Relaxed crystal structures

Sc3N (C2/m), relaxed in r2SCAN:
{"group": "C2/m", "cell": {"a": 16.297, "b": 3.241, "c": 5.563, "beta": 94.76}, "sites": [["Sc", "4i", 0.0755, 0, 0.3501], ["Sc", "4i", 0.2509, 0, 0.7586], ["Sc", "4i", 0.4228, 0, 0.146], ["N", "2a", 0, 0, 0], ["N", "2d", 0, 0.5, 0.5]]}

Sc3N (R-3), relaxed in r2SCAN:
{"group": "R-3", "cell": {"a": 5.637, "c": 16.061}, "sites": [["Sc", "18f", 0.3317, 0.3167, 0.0882], ["N", "6c", 0, 0, 0.1681]]}

Sc3N (P-3m1), relaxed in r2SCAN:
{"group": "P-3m1", "cell": {"a": 3.224, "c": 47.882}, "sites": [["Sc", "1a", 0, 0, 0], ["Sc", "2d", "1/3", "2/3", 0.0534], ["Sc", "2d", "2/3", "1/3", 0.1068], ["Sc", "2c", 0, 0, 0.1601], ["Sc", "2d", "2/3", "1/3", 0.2197], ["Sc", "2c", 0, 0, 0.2757], ["Sc", "2d", "2/3", "1/3", 0.3311], ["Sc", "2c", 0, 0, 0.3875], ["Sc", "2d", "2/3", "1/3", 0.4435], ["Sc", "1b", 0, 0, 0.5], ["N", "2d", "2/3", "1/3", 0.0271], ["N", "2c", 0, 0, 0.0814], ["N", "2d", "1/3", "2/3", 0.136]]}

Sc3N (C2/m), relaxed in r2SCAN:
{"group": "C2/m", "cell": {"a": 5.593, "b": 9.679, "c": 47.781, "beta": 89.96}, "sites": [["Sc", "4i", 0.3499, 0, 0.0285], ["Sc", "8j", 0.3253, 0.3254, 0.0276], ["Sc", "4i", 0.9853, 0, 0.0801], ["Sc", "8j", 0.0098, 0.3249, 0.0811], ["Sc", "4i", 0.685, 0, 0.1364], ["Sc", "8j", 0.6601, 0.3255, 0.1365], ["Sc", "4i", 0.3349, 0, 0.1879], ["Sc", "8j", 0.3347, 0.3333, 0.1893], ["Sc", "4i", 0.6662, 0, 0.2478], ["Sc", "8j", 0.6681, 0.334, 0.2478], ["Sc", "4i", 0.3341, 0, 0.3037], ["Sc", "8j", 0.3342, 0.3333, 0.3037], ["Sc", "4i", 0.6671, 0, 0.3597], ["Sc", "8j", 0.6671, 0.3333, 0.3597], ["Sc", "4i", 0.3337, 0, 0.4159], ["Sc", "8j", 0.3337, 0.3333, 0.4159], ["Sc", "4i", 0.6667, 0, 0.4718], ["Sc", "8j", 0.6666, 0.3333, 0.4718], ["N", "4g", 0, 0.3329, 0], ["N", "4i", 0.6678, 0, 0.0542], ["N", "8j", 0.6676, 0.3335, 0.0542], ["N", "8j", 0.335, 0.3332, 0.1084], ["N", "4i", 0.0018, 0, 0.1629], ["N", "8j", 0.0016, 0.3334, 0.163]]}

Sc3N (C2/m), relaxed in r2SCAN:
{"group": "C2/m", "cell": {"a": 5.664, "b": 9.77, "c": 5.706, "beta": 110}, "sites": [["Sc", "4i", 0.7285, 0, 0.2395], ["Sc", "8j", 0.7532, 0.3258, 0.2299], ["N", "4g", 0, 0.3336, 0]]}

Sc3N (I4/mmm), relaxed in r2SCAN:
{"group": "I4/mmm", "cell": {"a": 3.223, "c": 69.781}, "sites": [["Sc", "2a", 0, 0, 0], ["Sc", "4e", 0, 0, 0.4685], ["Sc", "4e", 0, 0, 0.0627], ["Sc", "4e", 0, 0, 0.4038], ["Sc", "4e", 0, 0, 0.1289], ["Sc", "4e", 0, 0, 0.3362], ["Sc", "4e", 0, 0, 0.198], ["Sc", "4e", 0, 0, 0.2673], ["N", "2b", 0, 0, 0.5], ["N", "4e", 0, 0, 0.0323], ["N", "4e", 0, 0, 0.4349]]}

Sc3N (P63/mmc), relaxed in r2SCAN:
{"group": "P6_3/mmc", "cell": {"a": 3.231, "c": 47.818}, "sites": [["Sc", "2c", "1/3", "2/3", 0.25], ["Sc", "4e", 0, 0, 0.0786], ["Sc", "4e", 0, 0, 0.1939], ["Sc", "4f", "1/3", "2/3", 0.1386], ["Sc", "4f", "1/3", "2/3", 0.5261], ["N", "2a", 0, 0, 0], ["N", "4f", "1/3", "2/3", 0.0553]]}
